ZnCd4In2S8 (I-4m2)

ZnCd4In2S8 was derived from Zn5In2S8 (I-4m2; itself a constructed crystal) by replacing 80% of the Zn by Cd in an ordered pattern.

r2SCAN: meta-GGA DFT, gave the structure
HSE06: hybrid DFT, at the r2SCAN geometry
PBEsol: plane-wave DFT, relaxed for itself

Computing times, on virtual CPUs of a shared AMD EPYC server
Method | k-points | One run
r2SCAN | 5×5×5 | 2.4 min on 1 CPU
PBEsol | 5×5×5 | 78 s on 1 CPU
HSE06 | 3×3×3 | 2.2 min on 2 CPUs
r2SCAN0 | 3×3×3 | 2.3 min on 4 CPUs
One run is the wall time to compute the 15-atom cell from scratch, at fixed geometry with those k-points, plus any analysis of its bands, orbitals and charges, which differs between methods.

The formation energy's elemental references include the S8 molecule.

{"space_group": "I-4m2 (No. 119)", "abc_angstrom": [8.056, 8.056, 11.423], "angles": [90, 90, 90], "sites": [["S", "8i", 0.2332, 0, 0.3889], ["S", "8i", 0, 0.2418, 0.1183], ["Zn", "2a", 0, 0, 0], ["Cd", "8h", 0.2619, 0.2381, 0.25], ["In", "4f", 0.5, 0, 0.0098]]}

At 0 K, r2SCAN finds no imaginary vibration at the zone centre. Its r2SCAN energy of mixing from Zn5In2S8 and Cd5In2S8 in the I-4m2 structure is +5 meV/atom.

Band gap (eV): r2SCAN gives 1.63, HSE06 gives 2.20, PBEsol gives 1.17
Formation energy (eV/atom): r2SCAN gives −0.809, PBEsol gives −0.629
Volume per atom (Å³): r2SCAN gives 24.71, PBEsol gives 23.99
Mean static permittivity: r2SCAN gives 9.5
Bulk modulus (GPa): PBEsol gives 48
Harmonic-mean electron mass (m_e): r2SCAN gives 0.181, PBEsol gives 0.147

In r2SCAN the gap is direct; the valence edge is mainly S p. r2SCAN0 typically makes a semiconductor's gap 0.7 eV too wide. The hybrid r2SCAN0 in a DFT program disagrees on the band gap, giving 3.10 eV.